Relaxed structures from a DFT study of these cases:
- RuO4 adsorbed on a full inhibitor layer of butyltrihydroxysilane (bound by Si(nBu)(OH)3 + H* → SiC4H11O2* + H2O; 2.8 per nm²) on amorphous SiO2 with 4.1 OH per nm²
- the reaction [C4H10O2Si]H* + RuO4 → [C4H10O2Si]ORuO2(OH)* at a full inhibitor layer of butyltrihydroxysilane (bound by Si(nBu)(OH)3 + H* → SiC4H11O2* + H2O; 2.8 per nm²) on amorphous SiO2 with 4.1 OH per nm²
- the reaction O-H* + RuO4 → O-RuO3(OH)* at a full inhibitor layer of butyltrihydroxysilane (bound by Si(nBu)(OH)3 + H* → SiC4H11O2* + H2O; 2.8 per nm²) on amorphous SiO2 with 4.1 OH per nm²
- RuO4 adsorbed on a full inhibitor layer of butyltrihydroxysilane (bound by Si(nBu)(OH)3 + H* → SiC4H11O2* + H2O; 2.8 per nm²), less one molecule per cell, on amorphous SiO2 with 4.1 OH per nm²
- the reaction [C4H10O2Si]H* + RuO4 → [C4H10O2Si]ORuO2(OH)* at a full inhibitor layer of butyltrihydroxysilane (bound by Si(nBu)(OH)3 + H* → SiC4H11O2* + H2O; 2.8 per nm²), less one molecule per cell, on amorphous SiO2 with 4.1 OH per nm²
- the reaction O-H* + RuO4 → O-RuO3(OH)* at a full inhibitor layer of butyltrihydroxysilane (bound by Si(nBu)(OH)3 + H* → SiC4H11O2* + H2O; 2.8 per nm²), less one molecule per cell, on amorphous SiO2 with 4.1 OH per nm²

They can include metastable forms and reference structures, such as a clean host or a free molecule. Learned potentials proposed many of the starting structures, and made any amorphous part.

A slab (C16H52O72RuSi33), relaxed in r2SCAN+rVV10 with the first 34 atoms held:
174
Lattice="12.0481 0 0 -0.1842 12.0409 0 0 0 30" pbc="T T F"
H 6.495 8.504 6
H 1.397 2.37 6.221
H 5.891 4.253 6.189
H 11.44 11.547 6.236
O 0.269 11.591 6.618
O 0.771 2.226 6.933
O 8.161 3.645 7.092
H 10.633 4.226 7.212
Si 6.606 3.958 7.436
Si 6.571 8.685 7.449
Si 0.771 0.764 7.654
O 7.192 10.182 7.744
H 2.94 4.14 7.884
Si 9.444 3.98 8.027
O 5.941 2.668 8.148
O 7.549 7.546 8.092
O 5.076 8.57 8.086
O 2.237 0.405 8.21
O 6.488 5.182 8.481
O 9.145 0.083 8.704
O 11.695 0.874 8.784
O 9.067 5.368 8.81
O 3.884 10.753 8.875
O 9.703 2.679 8.951
Si 7.654 6.183 8.968
Si 7.948 10.878 9.001
Si 3.326 0.06 9.346
Si 10.2 1.178 9.301
Si 4.285 9.267 9.312
O 8.806 9.659 9.647
O 2.968 8.441 9.835
O 6.863 11.426 10.101
O 5.329 9.28 10.562
O 2.308 11.819 10.685
Si 3.02 4.299 9.336
O 2.984 5.89 9.497
O 4.465 1.17 9.663
Si 5.366 2.516 9.665
O 4.397 3.757 9.985
O 1.827 3.572 10.164
O 7.339 6.437 10.534
Si 2.839 7.034 10.6
O 6.547 2.614 10.787
O 10.333 1.082 10.898
Si 9.2 9.477 11.205
O 1.399 6.818 11.324
O 11.743 3.256 11.526
O 10.675 10.038 11.46
O 4.127 7.045 11.597
Si 1.309 3.321 11.678
O 9.039 7.965 11.711
Si 7.089 11.485 11.713
O 9.054 3.171 11.821
Si 10.473 2.34 11.904
Si 4.992 8.395 11.927
O 7.967 0.852 12.048
Si 7.599 2.419 12.004
Si 7.705 7.073 11.975
Si 2.001 0.299 12.126
O 8.148 10.333 12.09
O 1.984 1.939 12.261
O 0.295 11.885 12.304
O 6.443 7.97 12.503
O 1.675 4.589 12.65
O 5.821 11.369 12.714
Si 1.125 6.127 12.776
Si 11.436 10.634 12.751
O 4.014 9.255 12.892
O 8.084 5.982 13.083
O 0.358 9.428 13.218
O 2.711 11.613 13.266
O 10.736 1.838 13.397
O 11.66 6.129 13.376
O 7.096 2.785 13.495
H 9.263 3.812 13.707
O 1.889 7.173 13.785
O 10.376 11.255 13.822
H 8.331 9.383 13.868
Si 3.356 10.281 13.961
H 4.049 6.204 14.298
Si 1.111 8.524 14.34
O 4.965 5.919 14.383
Si 5.896 11.393 14.377
Si 10.312 0.702 14.471
H 1.791 2.109 14.641
O 9.182 4.169 14.6
Si 8.512 5.666 14.617
O 8.739 8.834 14.565
O 7.186 10.518 14.738
O 8.769 1.028 14.829
O 6.167 0.853 14.915
Si 7.388 1.911 14.864
O 2.272 9.505 14.893
O 4.521 10.778 14.946
Si 11.34 6.508 14.963
O 9.756 6.54 15.183
O -0.096 8.001 15.28
O 1.327 2.484 15.395
O 7.268 5.818 15.609
O 11.271 0.844 15.741
O 0.059 5.47 15.926
Si 5.663 6.051 15.859
H 5.677 8.473 15.86
O 7.314 2.789 16.185
Ru 8.239 9.696 16.197
H 1.986 11.751 16.225
H 2.108 3.78 16.281
H 9.724 3.766 16.363
H 4.164 7.809 16.366
Si 0.532 1.499 16.469
C 5.246 7.727 16.542
O 9.588 10.647 16.502
O 2.391 4.561 16.8
O 5.204 4.852 16.875
H 4.24 4.713 16.954
O 1.976 7.069 16.979
O 8.459 8.226 16.981
C 1.689 0.201 17.079
Si 1.194 5.627 17.121
O 7.029 10.416 17.149
O 9.626 3.462 17.281
H 1.652 7.783 17.535
H 0.134 10.612 17.46
H 8.712 0.592 17.55
H 2.497 0.73 17.601
H 11.189 2.826 17.615
Si 8.105 2.896 17.619
O 0.048 2.453 17.676
H 2.453 9.731 17.739
C 5.51 8.122 18.001
C 0.895 11.187 18.003
H 6.471 4.284 18.092
H 10.327 5.762 18.088
H 11.149 7.297 18.238
H 6.594 8.181 18.193
H 5.116 9.132 18.155
C 8.302 1.213 18.361
O 7.267 3.933 18.536
H 7.305 0.81 18.575
C 1.941 10.233 18.571
C 11.033 6.312 18.716
C 0.325 5.556 18.751
H 3.849 7.037 18.814
H 0.368 11.678 18.831
H 5.385 6.227 19.035
H 0.161 4.518 19.051
C 4.904 7.207 19.061
H 0.512 8.671 19.083
H 2.717 10.813 19.082
H 9.73 11.147 19.07
H 10.173 1.541 19.407
H 0.985 5.994 19.511
H 8.35 6.639 19.474
C 1.342 9.221 19.541
C 9.205 1.06 19.587
H 9.169 8.204 19.564
H 2.081 8.497 19.89
C 9.263 11.634 19.936
C 9.076 7.224 20.044
C 10.421 6.512 20.097
H 8.299 11.134 20.084
H 8.758 1.572 20.446
H 0.929 9.722 20.419
C 5.03 7.805 20.454
H 4.527 8.774 20.517
H 10.302 5.533 20.573
H 11.122 7.076 20.724
H 6.08 7.965 20.713
H 8.669 7.383 21.045
H 11.111 11.933 21.03
H 4.598 7.151 21.213
C 10.142 11.446 21.164
H 10.324 10.389 21.369
H 9.676 11.882 22.051

A slab (C16H52O72RuSi33), relaxed in r2SCAN+rVV10 with the first 34 atoms held:
174
Lattice="12.0481 0 0 -0.1842 12.0409 0 0 0 30" pbc="T T F"
H 6.495 8.504 6
H 1.397 2.37 6.221
H 5.891 4.253 6.189
H 11.44 11.547 6.236
O 0.269 11.591 6.618
O 0.771 2.226 6.933
O 8.161 3.645 7.092
H 10.633 4.226 7.212
Si 6.606 3.958 7.436
Si 6.571 8.685 7.449
Si 0.771 0.764 7.654
O 7.192 10.182 7.744
H 2.94 4.14 7.884
Si 9.444 3.98 8.027
O 5.941 2.668 8.148
O 7.549 7.546 8.092
O 5.076 8.57 8.086
O 2.237 0.405 8.21
O 6.488 5.182 8.481
O 9.145 0.083 8.704
O 11.695 0.874 8.784
O 9.067 5.368 8.81
O 3.884 10.753 8.875
O 9.703 2.679 8.951
Si 7.654 6.183 8.968
Si 7.948 10.878 9.001
Si 3.326 0.06 9.346
Si 10.2 1.178 9.301
Si 4.285 9.267 9.312
O 8.806 9.659 9.647
O 2.968 8.441 9.835
O 6.863 11.426 10.101
O 5.329 9.28 10.562
O 2.308 11.819 10.685
Si 3.01 4.308 9.338
O 2.985 5.899 9.517
O 4.465 1.17 9.661
Si 5.363 2.52 9.67
O 4.384 3.757 9.981
O 1.805 3.601 10.164
O 7.319 6.464 10.519
Si 2.82 7.042 10.616
O 6.522 2.627 10.814
O 10.334 1.084 10.899
Si 9.196 9.482 11.213
O 1.385 6.833 11.345
O 10.684 10.026 11.429
O 11.723 3.275 11.531
O 4.106 7.058 11.633
Si 1.288 3.345 11.678
O 9.013 7.977 11.746
Si 7.103 11.499 11.705
O 9.038 3.183 11.76
Si 10.444 2.359 11.892
Si 4.978 8.423 11.931
O 7.956 0.87 12.047
Si 7.6 2.445 12.016
Si 7.687 7.064 11.969
Si 2.001 0.325 12.118
O 8.174 10.365 12.105
O 1.983 1.965 12.243
O 0.287 11.923 12.282
O 6.411 7.941 12.518
O 1.641 4.609 12.66
Si 11.458 10.642 12.702
O 5.852 11.32 12.71
Si 1.1 6.148 12.805
O 3.985 9.291 12.866
O 8.055 5.912 13.018
O 0.422 9.461 13.133
O 2.714 11.655 13.266
O 10.716 1.857 13.392
H 4.595 5.939 13.429
O 11.627 6.145 13.398
O 7.14 2.774 13.531
O 1.848 7.199 13.812
O 10.384 11.224 13.789
O 5.029 5.338 14.04
Si 3.352 10.316 13.958
H 10.026 4.022 14.229
Si 1.105 8.577 14.319
H 7.916 10.223 14.341
Si 10.342 0.676 14.44
Si 5.95 11.299 14.368
H 1.823 2.195 14.558
Si 8.495 5.656 14.561
O 8.805 0.967 14.829
O 9.247 4.212 14.762
O 6.25 0.759 14.908
Si 7.431 1.857 14.865
Si 11.222 6.661 14.933
O 2.256 9.556 14.888
O 7.117 10.305 14.87
O 4.537 10.77 14.933
O 9.613 6.771 14.983
H 5.476 8.204 14.957
O 1.25 2.541 15.249
O 11.869 8.137 15.2
O 7.223 5.698 15.521
Si 5.577 5.865 15.488
O 11.324 0.771 15.699
C 5.133 7.625 15.82
H 4.038 7.69 15.835
O 11.848 5.645 16.016
H 1.92 3.923 16.099
H 2.154 11.893 16.137
O 7.323 2.713 16.2
Si 0.57 1.521 16.368
O 2.226 4.71 16.592
O 5.05 4.828 16.64
H 4.077 4.764 16.723
H 9.684 4.017 16.831
C 1.816 0.314 16.982
O 1.809 7.198 16.951
H 9.467 10.047 17.041
Si 1.063 5.741 17.102
C 5.705 8.27 17.093
H 6.8 8.261 17.054
H 5.415 9.327 17.098
H 9.007 0.416 17.176
H 0.345 10.659 17.369
H 2.579 0.901 17.51
O 0.056 2.492 17.55
H 11.157 2.697 17.606
O 9.487 3.415 17.565
H 1.614 7.857 17.624
Si 7.885 3.001 17.701
H 2.671 9.847 17.651
H 6.221 4.441 17.883
C 1.078 11.27 17.91
C 9.306 9.947 18.12
H 7.309 10.747 18.166
C 8.864 0.35 18.259
H 8.978 8.924 18.31
H 6.838 0.997 18.394
O 7.024 4.173 18.379
H 10.335 5.831 18.355
H 4.145 7.515 18.363
C 5.235 7.632 18.397
H 5.645 6.622 18.489
C 2.167 10.364 18.478
H 10.27 10.087 18.617
C 8.285 10.962 18.615
H 9.835 0.602 18.705
C 7.83 1.394 18.678
H 11.174 7.314 18.741
H 0.532 11.738 18.738
C 0.383 5.526 18.804
H 0.266 4.463 19.028
C 11.094 6.254 19.023
H 2.935 10.98 18.957
H 0.773 8.799 19.088
H 9.959 2.928 19.353
H 1.131 5.9 19.516
C 1.619 9.367 19.493
C 5.639 8.45 19.615
H 5.216 9.458 19.571
H 6.725 8.552 19.674
H 8.158 10.875 19.699
H 2.382 8.661 19.828
H 8.484 6.331 19.976
O 7.701 1.504 20.103
O 10.308 2.688 20.226
H 9.247 7.86 20.434
H 1.233 9.882 20.376
C 10.59 6.154 20.459
H 5.303 7.983 20.543
C 9.219 6.788 20.645
H 10.553 5.098 20.742
H 11.318 6.626 21.128
Ru 9.047 1.876 21.359
H 8.858 6.66 21.666
O 9.657 0.373 21.8
O 8.5 3.102 22.362

A slab (C12H42O70RuSi32), relaxed in r2SCAN+rVV10 with the first 34 atoms held:
157
Lattice="12.0481 0 0 -0.1842 12.0409 0 0 0 27.5" pbc="T T F"
H 6.495 8.504 6
H 1.397 2.37 6.221
H 5.891 4.253 6.189
H 11.44 11.547 6.235
O 0.269 11.591 6.618
O 0.771 2.226 6.933
O 8.161 3.645 7.092
H 10.633 4.226 7.212
Si 6.606 3.958 7.436
Si 6.571 8.685 7.449
Si 0.771 0.764 7.654
O 7.192 10.182 7.743
H 2.94 4.14 7.884
Si 9.444 3.98 8.027
O 5.941 2.668 8.148
O 7.549 7.546 8.092
O 5.076 8.57 8.086
O 2.237 0.405 8.21
O 6.488 5.182 8.481
O 9.145 0.083 8.704
O 11.695 0.874 8.784
O 9.067 5.368 8.81
O 3.884 10.753 8.875
O 9.703 2.679 8.951
Si 7.654 6.183 8.968
Si 7.948 10.878 9
Si 3.326 0.06 9.347
Si 10.2 1.178 9.301
Si 4.285 9.267 9.312
O 8.806 9.659 9.647
O 2.968 8.441 9.835
O 6.863 11.426 10.101
O 5.329 9.28 10.562
O 2.308 11.819 10.685
Si 3.01 4.296 9.333
O 2.997 5.891 9.469
O 4.473 1.164 9.661
Si 5.364 2.517 9.671
O 4.385 3.75 9.987
O 1.804 3.593 10.161
O 7.308 6.469 10.511
Si 2.855 7.024 10.581
O 6.528 2.623 10.821
O 10.324 1.088 10.902
Si 9.215 9.486 11.21
O 1.414 6.803 11.303
O 11.732 3.259 11.548
O 10.694 10.029 11.486
O 4.149 7.026 11.57
Si 1.305 3.304 11.68
O 9.038 7.971 11.713
Si 7.099 11.473 11.708
Si 10.462 2.341 11.919
O 9.036 3.167 11.858
Si 7.68 7.108 11.937
Si 4.985 8.39 11.92
Si 7.581 2.416 12.04
Si 2.02 0.286 12.145
O 7.939 0.849 12.069
O 8.188 10.36 12.102
O 1.98 1.917 12.206
O 0.331 11.82 12.378
O 6.446 8.009 12.491
O 1.688 4.574 12.646
O 5.859 11.282 12.725
Si 1.163 6.114 12.755
Si 11.429 10.601 12.807
O 3.979 9.233 12.86
O 8.008 5.963 13.005
O 0.254 9.343 13.33
O 2.764 11.601 13.264
O 10.726 1.82 13.404
O 11.696 6.128 13.358
O 7.101 2.75 13.557
H 9.195 3.883 13.804
O 1.938 7.161 13.752
O 10.357 11.229 13.873
Si 3.376 10.26 13.957
Si 1.143 8.47 14.368
H 7.989 10.268 14.424
Si 5.965 11.247 14.379
Si 10.344 0.699 14.504
Si 8.481 5.823 14.542
O 4.923 6.349 14.457
H 3.964 6.453 14.452
O 9.153 4.336 14.656
O 6.236 0.712 14.927
O 8.799 1.023 14.873
Si 7.388 1.835 14.906
Si 11.263 6.519 14.9
O 9.683 6.861 14.916
O 2.287 9.48 14.885
O 7.149 10.28 14.893
O 4.57 10.674 14.945
O 1.06 2.761 15.329
H 0.586 3.605 15.308
O 0.065 7.829 15.401
O 7.271 6.05 15.552
O 11.306 0.839 15.764
O 11.65 5.234 15.817
Si 5.686 6.27 15.895
H 2.468 0.266 15.99
O 7.225 2.724 16.233
H 9.644 3.782 16.337
Si 0.521 1.68 16.436
H 5.358 4.085 16.356
O 2.539 5.929 16.385
H 5.798 8.614 16.436
H 0.583 10.662 16.735
O 5.212 4.945 16.77
H 11.714 5.32 16.779
C 1.855 0.484 16.872
C 5.444 7.731 16.981
H 4.365 7.885 17.124
O 9.564 3.429 17.239
H 3.021 10.197 17.329
H 7.839 11.881 17.286
H 9.649 0.469 17.45
H 8.581 9.517 17.533
C 1.14 11.228 17.493
H 2.525 0.987 17.578
H 10.251 10.082 17.592
H 11.122 2.775 17.738
Si 8.041 2.962 17.666
H 1.289 8.43 17.709
O -0.025 2.4 17.787
O 2.839 3.539 17.776
Ru 2.431 5.163 17.886
C 8.753 0.208 18.018
H 6.521 4.567 18.054
C 2.236 10.345 18.078
H 7.223 7.515 18.198
C 9.37 9.867 18.205
C 6.143 7.638 18.342
H 0.412 11.46 18.281
O 0.82 5.27 18.387
O 7.258 4.113 18.488
C 1.705 8.997 18.548
C 8.198 1.453 18.716
H 6.248 9.753 18.692
H 5.805 6.745 18.878
H 9.627 9.046 18.878
H 2.708 10.873 18.915
O 3.395 5.938 19.025
H 2.487 8.394 19.012
C 8.923 11.109 18.966
H 7.227 1.238 19.175
C 5.885 8.86 19.214
H 4.803 8.994 19.326
H 0.904 9.122 19.282
H 8.857 1.737 19.548
H 8.06 10.875 19.597
H 9.717 11.442 19.643
H 7.615 8.611 20.497
C 6.535 8.745 20.585
H 6.141 7.883 21.129
H 6.356 9.633 21.193

A slab (C12H42O70RuSi32), relaxed in r2SCAN+rVV10 with the first 34 atoms held:
157
Lattice="12.0481 0 0 -0.1842 12.0409 0 0 0 27.5" pbc="T T F"
H 6.495 8.504 6
H 1.397 2.37 6.221
H 5.891 4.253 6.189
H 11.44 11.547 6.235
O 0.269 11.591 6.618
O 0.771 2.226 6.933
O 8.161 3.645 7.092
H 10.633 4.226 7.212
Si 6.606 3.958 7.436
Si 6.571 8.685 7.449
Si 0.771 0.764 7.654
O 7.192 10.182 7.743
H 2.94 4.14 7.884
Si 9.444 3.98 8.027
O 5.941 2.668 8.148
O 7.549 7.546 8.092
O 5.076 8.57 8.086
O 2.237 0.405 8.21
O 6.488 5.182 8.481
O 9.145 0.083 8.704
O 11.695 0.874 8.784
O 9.067 5.368 8.81
O 3.884 10.753 8.875
O 9.703 2.679 8.951
Si 7.654 6.183 8.968
Si 7.948 10.878 9
Si 3.326 0.06 9.347
Si 10.2 1.178 9.301
Si 4.285 9.267 9.312
O 8.806 9.659 9.647
O 2.968 8.441 9.835
O 6.863 11.426 10.101
O 5.329 9.28 10.562
O 2.308 11.819 10.685
Si 3.015 4.304 9.336
O 2.987 5.897 9.483
O 4.471 1.169 9.665
Si 5.367 2.52 9.671
O 4.393 3.759 9.986
O 1.82 3.593 10.169
O 7.305 6.465 10.514
Si 2.844 7.03 10.598
O 6.533 2.637 10.823
O 10.325 1.075 10.898
Si 9.199 9.476 11.213
O 1.416 6.802 11.34
O 11.738 3.259 11.524
O 10.685 10.008 11.463
O 4.138 7.039 11.582
Si 1.307 3.317 11.684
O 9.011 7.967 11.731
Si 7.097 11.48 11.706
O 9.061 3.159 11.848
Si 10.485 2.327 11.908
Si 4.972 8.401 11.924
Si 7.601 2.424 12.031
Si 7.665 7.085 11.955
Si 2.007 0.294 12.134
O 7.942 0.856 12.06
O 8.179 10.362 12.104
O 1.975 1.927 12.228
O 0.312 11.836 12.322
O 6.418 7.977 12.514
O 1.679 4.571 12.671
O 5.848 11.308 12.713
Si 1.163 6.12 12.801
Si 11.449 10.591 12.76
O 3.982 9.257 12.875
O 7.988 5.929 13.014
O 0.327 9.361 13.242
O 2.735 11.616 13.265
O 10.782 1.797 13.384
O 11.694 6.117 13.399
O 7.123 2.777 13.55
H 9.378 3.89 13.691
H 5.445 4.427 13.808
O 1.92 7.168 13.803
O 10.393 11.198 13.851
Si 3.358 10.283 13.967
O 5.092 5.266 14.123
Si 1.129 8.498 14.359
H 7.965 10.275 14.427
Si 5.955 11.282 14.368
Si 10.379 0.669 14.467
Si 8.528 5.713 14.53
O 9.326 4.292 14.566
O 8.831 0.975 14.801
O 6.274 0.747 14.904
Si 7.458 1.844 14.892
Si 11.232 6.556 14.932
O 9.636 6.846 14.916
O 2.265 9.514 14.9
O 7.113 10.281 14.875
O 4.548 10.747 14.939
H 5.606 8.138 14.988
O -0.018 7.927 15.349
Si 5.67 5.82 15.545
O 0.634 3.02 15.589
O 7.312 5.744 15.574
O 11.341 0.794 15.735
H 1.508 3.419 15.669
H 4.057 7.661 15.656
H 2.527 0.711 15.773
H 11.828 4.519 15.777
C 5.14 7.564 15.794
O 11.631 5.447 16.037
O 7.391 2.711 16.22
Si 0.417 1.665 16.546
C 2.034 0.804 16.749
H 4.819 1.217 16.767
O 5.214 4.833 16.786
H 4.269 4.821 16.983
H 9.821 4.21 17.147
H 5.63 9.237 17.071
H 1.69 11.825 17.111
H 7.795 11.902 17.095
O 2.295 5.05 17.199
C 5.566 8.148 17.152
H 8.475 9.475 17.164
H 2.935 2.653 17.442
H 6.576 7.81 17.41
H 9.617 0.303 17.533
O 9.614 3.369 17.568
H 3.846 11.018 17.604
C 2.933 1.591 17.721
Si 8.039 2.902 17.729
H 10.11 9.905 17.67
C 4.382 1.118 17.764
C 8.627 0.089 17.95
O 11.919 2.046 18.015
H 11.074 2.538 18.036
H 6.41 4.382 17.984
O 0.977 7.359 18.027
C 9.1 9.693 18.033
H 3.625 8.212 18.062
H 4.496 6.709 18.342
C 4.615 7.796 18.289
H 5.414 11.44 18.276
C 4.36 11.728 18.255
H 4.944 1.796 18.416
Ru 1.4 5.79 18.447
O 7.182 4.048 18.477
H 9.151 8.79 18.645
C 8.098 1.321 18.69
H 2.492 1.552 18.722
O 0.033 4.897 18.825
C 8.544 10.878 18.815
H 7.092 1.123 19.077
H 7.553 10.63 19.214
H 3.961 11.61 19.266
H 8.718 1.518 19.574
C 5.097 8.306 19.639
H 5.21 9.391 19.629
H 9.179 11.089 19.682
O 2.371 5.856 19.815
H 6.068 7.872 19.89
H 4.4 8.048 20.437

A slab (C12H42O70RuSi32), relaxed in r2SCAN+rVV10 with the first 34 atoms held:
157
Lattice="12.0481 0 0 -0.1842 12.0409 0 0 0 27.5" pbc="T T F"
H 6.495 8.504 6
H 1.397 2.37 6.221
H 5.891 4.253 6.189
H 11.44 11.547 6.235
O 0.269 11.591 6.618
O 0.771 2.226 6.933
O 8.161 3.645 7.092
H 10.633 4.226 7.212
Si 6.606 3.958 7.436
Si 6.571 8.685 7.449
Si 0.771 0.764 7.654
O 7.192 10.182 7.743
H 2.94 4.14 7.884
Si 9.444 3.98 8.027
O 5.941 2.668 8.148
O 7.549 7.546 8.092
O 5.076 8.57 8.086
O 2.237 0.405 8.21
O 6.488 5.182 8.481
O 9.145 0.083 8.704
O 11.695 0.874 8.784
O 9.067 5.368 8.81
O 3.884 10.753 8.875
O 9.703 2.679 8.951
Si 7.654 6.183 8.968
Si 7.948 10.878 9
Si 3.326 0.06 9.347
Si 10.2 1.178 9.301
Si 4.285 9.267 9.312
O 8.806 9.659 9.647
O 2.968 8.441 9.835
O 6.863 11.426 10.101
O 5.329 9.28 10.562
O 2.308 11.819 10.685
Si 3.017 4.293 9.335
O 2.983 5.886 9.489
O 4.472 1.167 9.664
Si 5.37 2.517 9.673
O 4.397 3.756 9.986
O 1.823 3.562 10.156
O 7.291 6.477 10.504
Si 2.842 7.029 10.592
O 6.537 2.62 10.822
O 10.339 1.085 10.898
Si 9.206 9.478 11.212
O 1.404 6.808 11.324
O 11.741 3.27 11.533
O 10.691 10.002 11.492
O 4.135 7.04 11.584
Si 1.314 3.299 11.675
O 9.025 7.964 11.711
Si 7.104 11.482 11.709
Si 10.483 2.339 11.91
O 9.055 3.164 11.851
Si 7.664 7.105 11.935
Si 4.98 8.398 11.925
O 7.971 0.851 12.049
Si 7.598 2.414 12.035
Si 2.014 0.274 12.143
O 8.181 10.356 12.104
O 1.961 1.905 12.226
O 0.333 11.788 12.364
O 6.438 8.013 12.498
O 1.711 4.568 12.634
O 5.868 11.335 12.741
Si 1.17 6.1 12.775
Si 11.44 10.568 12.805
O 3.998 9.249 12.884
O 7.979 5.95 12.987
O 0.266 9.314 13.336
O 2.752 11.598 13.27
O 10.781 1.799 13.382
O 11.724 6.084 13.419
O 7.125 2.74 13.554
H 9.241 3.941 13.641
O 1.964 7.152 13.755
O 10.384 11.207 13.88
Si 3.376 10.269 13.977
O 4.92 6.232 14.44
H 3.972 6.41 14.425
Si 1.152 8.444 14.382
H 7.965 10.255 14.412
Si 5.97 11.293 14.397
Si 10.381 0.686 14.477
O 9.224 4.314 14.533
Si 8.488 5.765 14.51
O 8.844 1.002 14.85
Si 7.461 1.859 14.914
Si 11.234 6.486 14.95
O 9.656 6.845 14.9
O 2.292 9.468 14.901
O 7.135 10.296 14.899
O 6.286 0.747 14.978
O 4.563 10.733 14.953
O 0.079 7.788 15.411
O 0.997 2.946 15.499
O 7.269 5.922 15.528
H 0.478 3.766 15.559
O 11.363 0.834 15.733
H 2.685 0.692 15.758
Si 5.694 6.19 15.875
O 11.548 5.285 16.002
O 7.382 2.766 16.232
H 5.921 8.545 16.325
Si 0.56 1.666 16.396
H 5.251 4.053 16.389
H 10.786 4.77 16.362
O 2.381 6.231 16.45
C 2.043 0.593 16.641
H 1.557 11.582 16.689
O 5.18 4.92 16.807
C 5.494 7.709 16.891
H 4.421 7.932 16.977
O 9.75 3.597 17.248
H 4.809 0.388 17.259
H 7.78 12.026 17.331
H 9.643 0.475 17.405
H 8.498 9.617 17.53
H 10.47 3.012 17.566
Si 8.226 3.099 17.626
H 10.185 10.116 17.616
O 11.951 2.149 17.842
C 2.838 0.956 17.903
H 3.093 2.024 17.895
C 8.756 0.303 18.021
H 6.606 4.6 17.983
H 3.7 11.12 17.958
C 4.118 0.144 18.072
Ru 1.926 6.02 18.058
H 7.207 7.497 18.199
C 9.288 9.935 18.216
C 6.124 7.644 18.287
H 0.473 2.731 18.359
O 7.453 4.317 18.359
O 1.666 4.385 18.398
O 0.537 6.905 18.375
H 6.241 9.768 18.567
C 8.343 1.604 18.717
H 2.203 0.805 18.784
H 5.745 6.774 18.833
H 9.504 9.103 18.889
O 3.157 6.603 19.043
C 8.881 11.194 18.972
C 5.843 8.898 19.104
H 7.388 1.471 19.233
H 4.758 9.048 19.161
C 4.778 0.389 19.42
H 9.069 1.849 19.504
H 5.523 11.865 19.522
H 5.014 1.448 19.557
H 8.008 10.993 19.601
H 9.685 11.499 19.652
H 4.119 0.091 20.24
H 7.509 8.691 20.476
C 6.426 8.83 20.508
H 6.002 7.988 21.061
H 6.221 9.739 21.076
